Relaxed structures: P63mc MoN(11-20) on R3m ZrCl2(0001)

1 cell of MoN(11-20) on 6 of ZrCl2(0001), with [0001] along [10-10]; the film is strained by +4.1% and +2.4% in the plane and −2.5% along its normal. The learned potential PET-MAD placed the film on the substrate, for up to three pairs of terminations. DFT then relaxed up to 6 Å on each side of the interface, with the rest of the substrate held and the rest of the film rigid, and the same atoms of each slab alone.

The interface (48 Cl, 40 Mo, 40 N and 24 Zr atoms), relaxed in r2SCAN+rVV10:
152
Lattice="0 5.8697 0 -10.1667 0 0 0 0 51.2" pbc="T T F"
Cl -8.472 0.977 6.683
Cl -5.083 0.977 6.683
Cl -1.694 0.977 6.683
Cl -6.777 3.912 6.683
Cl -3.389 3.912 6.683
Cl 0 3.912 6.683
Zr -6.778 0 8.4
Zr -3.389 0 8.4
Zr -0.001 0 8.4
Zr -8.473 2.935 8.4
Zr -5.084 2.935 8.4
Zr -1.695 2.935 8.4
Cl -8.472 0.978 10.113
Cl -5.083 0.978 10.113
Cl -1.694 0.978 10.113
Cl -6.778 3.913 10.113
Cl -3.389 3.913 10.113
Cl 0 3.913 10.113
Cl -6.778 0 13.137
Cl -3.389 0 13.137
Cl 0 0 13.137
Cl -8.472 2.935 13.137
Cl -5.083 2.935 13.137
Cl -1.694 2.935 13.137
Zr -6.778 1.957 14.851
Zr -3.389 1.957 14.851
Zr 0 1.957 14.851
Zr -8.472 4.891 14.851
Zr -5.083 4.891 14.851
Zr -1.694 4.891 14.851
Cl -6.778 0 16.565
Cl -3.389 0 16.565
Cl 0 0 16.565
Cl -8.472 2.935 16.565
Cl -5.083 2.935 16.565
Cl -1.694 2.935 16.565
Cl -6.778 1.957 19.611
Cl -3.389 1.957 19.611
Cl 0 1.957 19.611
Cl -8.472 4.891 19.611
Cl -5.083 4.891 19.611
Cl -1.694 4.891 19.611
Zr -8.472 0.978 21.325
Zr -5.083 0.978 21.325
Zr -1.694 0.978 21.325
Zr -6.778 3.913 21.325
Zr -3.389 3.913 21.325
Zr 0 3.913 21.325
Cl -6.778 1.957 23.039
Cl -3.389 1.957 23.039
Cl 0 1.957 23.039
Cl -8.472 4.891 23.039
Cl -5.083 4.891 23.039
Cl -1.694 4.891 23.039
Cl -8.485 0.991 26.048
Cl -5.092 0.976 26.045
Cl -6.792 3.911 26.046
Cl -3.399 3.924 26.046
Cl -1.709 0.99 26.052
Cl -0.007 3.926 26.052
Zr -3.401 0.004 27.769
Zr -0.012 0.018 27.76
Zr -8.483 2.941 27.771
Zr -5.093 2.933 27.753
Zr -1.706 2.952 27.759
Zr -6.792 5.869 27.754
Cl -8.476 0.988 29.463
Cl -5.12 0.968 29.481
Cl -1.695 1.017 29.499
Cl -6.762 3.904 29.486
Cl -3.408 3.919 29.46
Cl -0.025 3.954 29.499
N -9.53 2.368 32.231
N -4.443 2.366 32.229
N -7.541 5.3 32.229
N -2.456 5.304 32.232
Mo -6.215 0.873 32.336
Mo -1.13 0.884 32.305
Mo -5.772 3.809 32.333
Mo -0.685 3.818 32.306
Mo -3.424 0.986 33.377
N -6.892 2.577 33.448
N -1.8 2.583 33.45
Mo -8.562 3.92 33.38
N -5.093 5.511 33.447
Mo -8.521 0.981 33.472
Mo -3.465 3.917 33.466
N -0.019 5.518 33.452
Mo -6.111 0.977 34.89
Mo -1.055 0.985 34.887
N -9.4 2.406 34.901
N -4.31 2.352 34.895
Mo -5.868 3.913 34.89
Mo -0.768 3.92 34.887
N -7.67 5.282 34.895
N -2.592 5.341 34.901
Mo -8.399 0.998 36.226
Mo -3.594 3.932 36.24
Mo -3.308 0.995 36.314
N -6.847 2.553 36.271
N -1.761 2.556 36.284
Mo -8.672 3.931 36.312
N -5.144 5.49 36.276
N -0.056 5.489 36.281
Mo -6.152 1.022 37.687
Mo -1.036 1.011 37.687
N -9.411 2.346 37.688
N -4.341 2.38 37.69
Mo -0.761 3.943 37.686
Mo -5.865 3.952 37.689
N -7.659 5.333 37.689
N -2.555 5.279 37.687
Mo -3.307 0.966 39.04
Mo -8.39 0.966 39.129
N -6.88 2.555 39.083
N -1.797 2.556 39.089
Mo -8.672 3.9 39.051
Mo -3.587 3.901 39.116
N -5.11 5.485 39.078
N -0.028 5.484 39.091
Mo -6.114 1.009 40.513
Mo -1.035 1.012 40.514
N -9.412 2.387 40.5
N -4.327 2.363 40.496
Mo -5.866 3.945 40.509
Mo -0.787 3.946 40.519
N -7.654 5.296 40.5
N -2.574 5.321 40.497
Mo -8.39 0.979 41.847
Mo -3.596 3.913 41.846
Mo -3.306 0.981 41.866
N -1.785 2.548 41.875
N -6.869 2.553 41.874
Mo -8.681 3.915 41.867
N -5.113 5.489 41.869
N -0.032 5.486 41.872
Mo -6.038 1.004 43.341
Mo -0.954 1.006 43.34
N -9.434 2.39 43.313
N -4.352 2.395 43.309
Mo -0.869 3.938 43.347
N -7.635 5.334 43.309
N -2.552 5.327 43.308
Mo -5.954 3.934 43.356
Mo -3.284 1.105 44.441
Mo -8.7 4.043 44.44
Mo -3.619 4.04 44.444
Mo -8.362 1.106 44.451
N -6.989 2.522 44.599
N -1.912 2.525 44.597
N -10.068 5.465 44.592
N -4.987 5.462 44.595

The strained slab of P63mc MoN(11-20) alone (40 Mo and 40 N atoms), relaxed in r2SCAN+rVV10:
80
Lattice="0 5.8697 0 -10.1667 0 0 0 0 25.6" pbc="T T F"
N -9.552 2.408 6.622
N -4.471 2.369 6.619
N -7.513 5.303 6.618
N -2.434 5.343 6.625
Mo -0.691 3.852 6.749
Mo -6.219 0.892 6.766
Mo -1.125 0.918 6.75
Mo -5.766 3.827 6.766
Mo -3.426 1.005 7.782
Mo -8.559 3.94 7.782
Mo -8.523 0.999 7.896
N -6.892 2.591 7.861
N -1.809 2.596 7.87
Mo -3.461 3.934 7.891
N -5.092 5.526 7.861
N -0.008 5.53 7.871
Mo -6.108 0.99 9.311
Mo -1.056 0.994 9.308
N -9.396 2.416 9.313
N -4.31 2.367 9.307
Mo -5.871 3.925 9.313
Mo -0.766 3.929 9.308
N -7.67 5.298 9.306
N -2.594 5.351 9.313
Mo -8.399 1.011 10.636
Mo -3.592 3.945 10.648
Mo -3.309 1.009 10.733
N -6.845 2.567 10.691
N -1.757 2.57 10.699
Mo -8.67 3.945 10.731
N -5.144 5.503 10.695
N -0.058 5.503 10.696
Mo -6.151 1.035 12.107
Mo -1.035 1.023 12.106
N -9.41 2.358 12.108
N -4.34 2.393 12.109
Mo -5.864 3.965 12.108
Mo -0.76 3.955 12.106
N -7.658 5.345 12.109
N -2.554 5.291 12.107
Mo -8.389 0.978 13.548
Mo -3.306 0.978 13.459
N -6.879 2.568 13.503
N -1.796 2.568 13.508
Mo -8.671 3.912 13.47
Mo -3.586 3.913 13.535
N -5.109 5.497 13.497
N -0.027 5.496 13.51
Mo -6.113 1.022 14.933
Mo -1.034 1.024 14.933
N -9.411 2.399 14.919
N -4.327 2.375 14.916
Mo -5.865 3.957 14.928
Mo -0.786 3.958 14.939
N -7.653 5.309 14.92
N -2.573 5.333 14.916
Mo -8.39 0.991 16.267
Mo -3.305 0.993 16.285
N -6.868 2.565 16.294
N -1.784 2.56 16.294
Mo -8.68 3.927 16.287
Mo -3.595 3.925 16.266
N -5.112 5.501 16.289
N -0.031 5.498 16.291
N -9.434 2.403 17.733
N -4.351 2.408 17.728
N -7.634 5.346 17.729
N -2.551 5.339 17.727
Mo -6.037 1.016 17.761
Mo -0.953 1.018 17.76
Mo -5.953 3.946 17.776
Mo -0.868 3.95 17.767
Mo -8.361 1.119 18.871
Mo -3.283 1.117 18.86
Mo -8.699 4.056 18.859
Mo -3.618 4.052 18.863
N -6.988 2.535 19.018
N -1.911 2.537 19.016
N -10.067 5.478 19.012
N -4.987 5.474 19.014

The interface (48 Cl, 40 Mo, 40 N and 24 Zr atoms), relaxed in r2SCAN+rVV10:
152
Lattice="0 5.8697 0 -10.1667 0 0 0 0 51.2" pbc="T T F"
Cl -8.472 0.977 6.674
Cl -5.083 0.977 6.674
Cl -1.694 0.977 6.674
Cl -6.777 3.912 6.674
Cl -3.389 3.912 6.674
Cl 0 3.912 6.674
Zr -6.778 0 8.392
Zr -3.389 0 8.392
Zr -0.001 0 8.392
Zr -8.473 2.935 8.392
Zr -5.084 2.935 8.392
Zr -1.695 2.935 8.392
Cl -8.472 0.978 10.105
Cl -5.083 0.978 10.105
Cl -1.694 0.978 10.105
Cl -6.778 3.913 10.105
Cl -3.389 3.913 10.105
Cl 0 3.913 10.105
Cl -6.778 0 13.129
Cl -3.389 0 13.129
Cl 0 0 13.129
Cl -8.472 2.935 13.129
Cl -5.083 2.935 13.129
Cl -1.694 2.935 13.129
Zr -6.778 1.957 14.843
Zr -3.389 1.957 14.843
Zr 0 1.957 14.843
Zr -8.472 4.891 14.843
Zr -5.083 4.891 14.843
Zr -1.694 4.891 14.843
Cl -6.778 0 16.557
Cl -3.389 0 16.557
Cl 0 0 16.557
Cl -8.472 2.935 16.557
Cl -5.083 2.935 16.557
Cl -1.694 2.935 16.557
Cl -6.778 1.957 19.603
Cl -3.389 1.957 19.603
Cl 0 1.957 19.603
Cl -8.472 4.891 19.603
Cl -5.083 4.891 19.603
Cl -1.694 4.891 19.603
Zr -8.472 0.978 21.317
Zr -5.083 0.978 21.317
Zr -1.694 0.978 21.317
Zr -6.778 3.913 21.317
Zr -3.389 3.913 21.317
Zr 0 3.913 21.317
Cl -6.778 1.957 23.031
Cl -3.389 1.957 23.031
Cl 0 1.957 23.031
Cl -8.472 4.891 23.031
Cl -5.083 4.891 23.031
Cl -1.694 4.891 23.031
Cl -8.484 0.982 26.036
Cl -5.08 0.983 26.026
Cl -1.695 0.97 26.036
Cl -6.791 3.919 26.025
Cl -3.385 3.919 26.032
Cl -0.005 3.905 26.044
Zr -6.779 0.009 27.734
Zr -5.091 2.947 27.73
Zr -3.389 0.004 27.753
Zr -8.471 2.934 27.756
Zr -1.701 2.92 27.753
Zr -0.007 5.862 27.756
Cl -8.472 0.974 29.444
Cl -3.397 3.916 29.44
Cl -5.104 1.016 29.454
Cl -1.679 0.958 29.512
Cl -6.755 3.946 29.474
Cl -0.024 3.889 29.486
N -7.605 2.512 32.211
N -2.515 2.558 32.206
N -9.588 5.48 32.209
N -4.503 5.456 32.202
Mo -6.263 1.077 32.315
Mo -1.209 1.097 32.272
Mo -5.827 4.019 32.295
Mo -0.75 4.022 32.298
Mo -8.581 0.97 33.384
Mo -3.491 0.985 33.41
N -5.155 2.334 33.438
N -0.084 2.307 33.415
Mo -8.608 3.907 33.4
Mo -3.531 3.92 33.404
N -6.949 5.246 33.424
N -1.855 5.269 33.431
Mo -6.196 0.99 34.858
Mo -1.095 0.977 34.881
N -7.736 2.524 34.874
N -2.638 2.527 34.88
Mo -5.92 3.914 34.871
Mo -0.834 3.924 34.856
N -9.453 5.454 34.874
N -4.375 5.466 34.877
Mo -3.367 0.979 36.247
N -5.199 2.332 36.25
Mo -8.735 3.901 36.248
Mo -8.459 0.965 36.264
N -0.113 2.362 36.265
Mo -3.643 3.913 36.253
N -6.907 5.295 36.259
N -1.819 5.266 36.256
Mo -1.106 0.951 37.629
Mo -5.907 3.887 37.618
Mo -6.187 0.953 37.694
N -7.711 2.536 37.656
N -2.629 2.535 37.669
Mo -0.824 3.887 37.707
N -9.48 5.477 37.661
N -4.397 5.478 37.667
Mo -8.444 0.994 39.058
Mo -3.382 1.004 39.061
N -0.072 2.33 39.059
N -5.176 2.384 39.061
Mo -8.72 3.932 39.059
Mo -3.669 3.944 39.059
N -6.928 5.267 39.06
N -1.858 5.301 39.062
Mo -0.838 3.888 40.447
Mo -6.181 0.953 40.457
Mo -1.098 0.953 40.519
N -7.715 2.529 40.47
N -2.635 2.531 40.475
Mo -5.931 3.891 40.527
N -9.469 5.465 40.469
N -4.391 5.461 40.479
Mo -8.456 0.996 41.83
Mo -3.381 0.982 41.836
N -0.089 2.356 41.846
Mo -8.743 3.931 41.825
Mo -3.648 3.916 41.839
N -5.179 2.338 41.861
N -6.933 5.297 41.853
N -1.844 5.273 41.86
Mo -1.024 0.968 43.262
N -7.694 2.52 43.274
N -2.61 2.503 43.295
Mo -6.006 3.905 43.275
N -4.416 5.44 43.3
N -9.502 5.458 43.277
Mo -6.1 0.978 43.404
Mo -0.936 3.927 43.428
Mo -8.465 0.92 44.409
Mo -3.358 0.876 44.422
Mo -8.727 3.849 44.408
Mo -3.669 3.801 44.423
N -10.12 2.4 44.588
N -5.052 2.362 44.579
N -7.078 5.33 44.591
N -1.97 5.303 44.584

The strained slab of P63mc MoN(11-20) alone (40 Mo and 40 N atoms), relaxed in r2SCAN+rVV10:
80
Lattice="0 5.8697 0 -10.1667 0 0 0 0 25.6" pbc="T T F"
N -7.57 2.511 6.613
N -2.482 2.52 6.605
N -9.602 5.445 6.614
N -4.518 5.455 6.604
Mo -1.193 1.065 6.742
Mo -5.809 4.004 6.738
Mo -6.257 1.063 6.753
Mo -0.748 3.994 6.756
Mo -8.571 0.957 7.819
Mo -3.481 0.974 7.831
N -0.061 2.3 7.848
Mo -8.599 3.892 7.812
Mo -3.523 3.91 7.838
N -6.942 5.235 7.844
N -5.146 2.326 7.865
N -1.859 5.26 7.867
Mo -6.181 0.979 9.291
Mo -1.093 0.971 9.311
N -7.728 2.512 9.296
N -2.635 2.517 9.303
Mo -5.912 3.903 9.309
Mo -0.822 3.917 9.293
N -9.441 5.442 9.297
N -4.369 5.455 9.303
Mo -8.453 0.952 10.678
Mo -3.362 0.968 10.679
N -5.192 2.32 10.679
N -0.108 2.349 10.693
Mo -8.722 3.887 10.684
Mo -3.634 3.902 10.671
N -6.901 5.283 10.69
N -1.808 5.255 10.682
Mo -5.9 3.876 12.048
Mo -6.18 0.941 12.124
Mo -1.099 0.94 12.059
N -7.704 2.525 12.086
N -2.622 2.524 12.099
Mo -0.817 3.876 12.137
N -9.473 5.466 12.091
N -4.39 5.466 12.097
Mo -8.437 0.983 13.488
Mo -3.375 0.993 13.491
N -0.065 2.319 13.489
N -5.169 2.373 13.491
Mo -8.713 3.921 13.489
Mo -3.662 3.933 13.489
N -6.921 5.256 13.49
N -1.851 5.29 13.492
Mo -6.174 0.942 14.887
Mo -1.091 0.941 14.949
N -7.708 2.518 14.9
N -2.628 2.52 14.905
Mo -0.83 3.877 14.877
N -9.461 5.454 14.899
N -4.384 5.45 14.909
Mo -5.923 3.88 14.957
Mo -8.449 0.985 16.259
Mo -3.373 0.971 16.266
N -5.171 2.327 16.291
N -0.082 2.345 16.276
Mo -8.736 3.92 16.255
Mo -3.64 3.905 16.269
N -6.926 5.286 16.283
N -1.836 5.261 16.29
Mo -1.017 0.957 17.692
N -7.687 2.509 17.704
N -2.603 2.492 17.725
Mo -5.999 3.894 17.705
N -9.495 5.447 17.707
N -4.409 5.429 17.73
Mo -6.093 0.967 17.834
Mo -0.929 3.916 17.858
Mo -8.458 0.909 18.839
Mo -8.719 3.838 18.838
Mo -3.351 0.865 18.852
Mo -3.662 3.79 18.854
N -10.113 2.389 19.018
N -5.045 2.351 19.009
N -7.071 5.319 19.021
N -1.963 5.292 19.014

The interface (48 Cl, 40 Mo, 40 N and 24 Zr atoms), relaxed in r2SCAN+rVV10:
152
Lattice="0 5.8697 0 -10.1667 0 0 0 0 53.76" pbc="T T F"
Cl -8.472 0.977 7.373
Cl -5.083 0.977 7.373
Cl -1.694 0.977 7.373
Cl -6.777 3.912 7.373
Cl -3.389 3.912 7.373
Cl 0 3.912 7.373
Zr -6.778 0 9.091
Zr -3.389 0 9.091
Zr -0.001 0 9.091
Zr -8.473 2.935 9.091
Zr -5.084 2.935 9.091
Zr -1.695 2.935 9.091
Cl -8.472 0.978 10.804
Cl -5.083 0.978 10.804
Cl -1.694 0.978 10.804
Cl -6.778 3.913 10.804
Cl -3.389 3.913 10.804
Cl 0 3.913 10.804
Cl -6.778 0 13.828
Cl -3.389 0 13.828
Cl 0 0 13.828
Cl -8.472 2.935 13.828
Cl -5.083 2.935 13.828
Cl -1.694 2.935 13.828
Zr -6.778 1.957 15.542
Zr -3.389 1.957 15.542
Zr 0 1.957 15.542
Zr -8.472 4.891 15.542
Zr -5.083 4.891 15.542
Zr -1.694 4.891 15.542
Cl -6.778 0 17.256
Cl -3.389 0 17.256
Cl 0 0 17.256
Cl -8.472 2.935 17.256
Cl -5.083 2.935 17.256
Cl -1.694 2.935 17.256
Cl -6.778 1.957 20.302
Cl -3.389 1.957 20.302
Cl 0 1.957 20.302
Cl -8.472 4.891 20.302
Cl -5.083 4.891 20.302
Cl -1.694 4.891 20.302
Zr -8.472 0.978 22.016
Zr -5.083 0.978 22.016
Zr -1.694 0.978 22.016
Zr -6.778 3.913 22.016
Zr -3.389 3.913 22.016
Zr 0 3.913 22.016
Cl -6.778 1.957 23.73
Cl -3.389 1.957 23.73
Cl 0 1.957 23.73
Cl -8.472 4.891 23.73
Cl -5.083 4.891 23.73
Cl -1.694 4.891 23.73
Cl -8.428 0.979 26.744
Cl -5.062 0.972 26.735
Cl -1.657 0.963 26.712
Cl -10.114 3.908 26.728
Cl -6.745 3.914 26.747
Cl -3.358 3.9 26.716
Zr -5.048 2.928 28.446
Zr -1.652 2.922 28.42
Zr -10.128 5.867 28.44
Zr -3.357 5.859 28.428
Zr -8.43 2.93 28.461
Zr -6.747 5.865 28.464
Cl -5.042 0.98 30.147
Cl -10.136 3.922 30.135
Cl -3.316 3.889 30.149
Cl -8.449 0.974 30.184
Cl -1.685 0.961 30.156
Cl -6.73 3.907 30.187
Mo -2.182 1.198 32.847
N -0.857 2.597 32.793
N -3.903 5.537 32.779
Mo -2.564 4.134 32.851
N -3.368 2.454 33.899
N -1.382 5.374 33.893
Mo -4.946 0.959 34.14
N -8.452 2.446 34.137
Mo -4.785 4.101 34.123
N -6.494 5.434 34.105
Mo -10.146 1.146 34.153
Mo -9.992 3.868 34.154
Mo -7.31 1.031 35.251
N -5.819 2.632 35.308
N -9.112 5.548 35.307
Mo -2.363 1.102 35.44
Mo -7.604 3.96 35.405
Mo -2.44 4.035 35.418
N -4.032 5.545 35.442
N -0.755 2.605 35.454
Mo -10.114 1.067 36.819
Mo -5.076 1.08 36.761
N -8.349 2.458 36.806
N -3.265 2.493 36.794
Mo -9.893 4.022 36.777
Mo -4.833 3.99 36.809
N -1.516 5.385 36.799
N -6.622 5.464 36.792
Mo -7.595 4.019 38.127
Mo -7.33 1.067 38.243
Mo -2.242 1.079 38.202
N -5.82 2.657 38.198
N -0.737 2.658 38.203
Mo -2.527 4.002 38.23
N -9.135 5.585 38.206
N -4.051 5.586 38.192
Mo -5.06 1.112 39.595
Mo -0.009 1.124 39.596
N -3.268 2.447 39.597
N -8.364 2.482 39.598
Mo -4.784 4.044 39.595
Mo -9.888 4.054 39.597
N -6.578 5.38 39.596
N -1.516 5.434 39.598
Mo -7.33 1.067 40.948
Mo -2.247 1.067 41.037
N -5.82 2.658 40.997
N -0.736 2.657 40.992
Mo -7.61 4.002 41.024
Mo -2.529 4.001 40.959
N -9.134 5.586 40.986
N -4.052 5.585 40.999
Mo -10.111 1.095 42.366
Mo -5.09 1.133 42.405
N -8.347 2.474 42.371
N -3.267 2.492 42.404
Mo -4.84 4.038 42.378
Mo -9.868 4.056 42.398
N -6.609 5.445 42.38
N -1.511 5.401 42.403
N -0.75 2.632 43.733
N -4.027 5.566 43.733
Mo -2.307 1.055 43.754
Mo -7.61 3.983 43.808
Mo -2.471 3.994 43.775
Mo -7.313 1.047 43.938
N -5.82 2.618 43.897
N -9.112 5.537 43.898
Mo -10.135 1.194 45.035
Mo -4.91 0.962 45.059
N -8.454 2.457 45.054
Mo -10.019 3.871 45.062
Mo -4.81 4.151 45.051
N -6.481 5.426 45.068
N -3.372 2.507 45.291
N -1.397 5.436 45.283
Mo -2.213 1.195 46.334
Mo -2.546 4.13 46.325
N -0.837 2.608 46.43
N -3.914 5.557 46.436

The strained slab of P63mc MoN(11-20) alone (40 Mo and 40 N atoms), relaxed in r2SCAN+rVV10:
80
Lattice="0 5.8697 0 -10.1667 0 0 0 0 26.88" pbc="T T F"
N -0.94 2.554 6.692
N -3.791 5.503 6.683
Mo -2.359 1.073 6.889
N -4.009 2.509 6.874
Mo -2.372 4.007 6.891
N -0.721 5.43 6.889
Mo -4.898 0.996 7.923
Mo -10.004 3.91 7.938
Mo -4.795 4.054 7.927
N -6.444 5.457 7.939
Mo -10.11 1.102 7.951
N -8.473 2.46 7.977
Mo -7.28 0.999 9.117
N -5.809 2.611 9.162
N -9.094 5.529 9.168
Mo -2.381 1.036 9.333
N -0.721 2.581 9.313
Mo -7.613 3.928 9.259
Mo -2.375 3.975 9.32
N -4.037 5.519 9.303
Mo -10.087 1.034 10.643
Mo -5.069 1.077 10.605
N -3.284 2.479 10.611
Mo -9.88 4.007 10.613
Mo -4.838 3.964 10.638
N -6.619 5.448 10.631
N -1.477 5.391 10.619
N -8.329 2.448 10.652
Mo -2.23 1.066 12.049
N -5.812 2.641 12.04
N -0.73 2.641 12.045
Mo -7.579 4.005 11.988
N -9.128 5.569 12.047
N -4.043 5.57 12.034
Mo -7.323 1.051 12.086
Mo -2.52 3.986 12.072
Mo -5.053 1.096 13.437
Mo -0.002 1.108 13.438
N -3.261 2.431 13.439
N -8.357 2.465 13.44
Mo -9.881 4.038 13.439
Mo -4.777 4.028 13.437
N -6.571 5.364 13.438
N -1.509 5.418 13.44
Mo -7.323 1.051 14.79
N -5.813 2.641 14.839
N -0.729 2.641 14.834
Mo -2.522 3.985 14.801
N -9.127 5.57 14.828
N -4.045 5.569 14.841
Mo -2.24 1.051 14.879
Mo -7.603 3.986 14.866
Mo -10.104 1.079 16.208
Mo -5.083 1.117 16.247
N -8.34 2.458 16.213
N -3.26 2.476 16.247
Mo -9.861 4.039 16.241
Mo -4.832 4.022 16.22
N -6.602 5.429 16.222
N -1.504 5.385 16.245
Mo -2.3 1.038 17.596
N -0.742 2.616 17.575
Mo -7.603 3.967 17.65
Mo -2.464 3.978 17.617
N -4.02 5.55 17.575
N -5.813 2.601 17.739
N -9.105 5.521 17.74
Mo -7.306 1.031 17.779
Mo -4.903 0.946 18.901
Mo -10.127 1.178 18.876
N -8.447 2.441 18.896
Mo -10.012 3.855 18.904
Mo -4.803 4.135 18.893
N -6.474 5.409 18.91
N -3.365 2.491 19.133
N -1.39 5.42 19.125
Mo -2.206 1.179 20.176
Mo -2.539 4.114 20.167
N -0.83 2.592 20.272
N -3.906 5.541 20.279
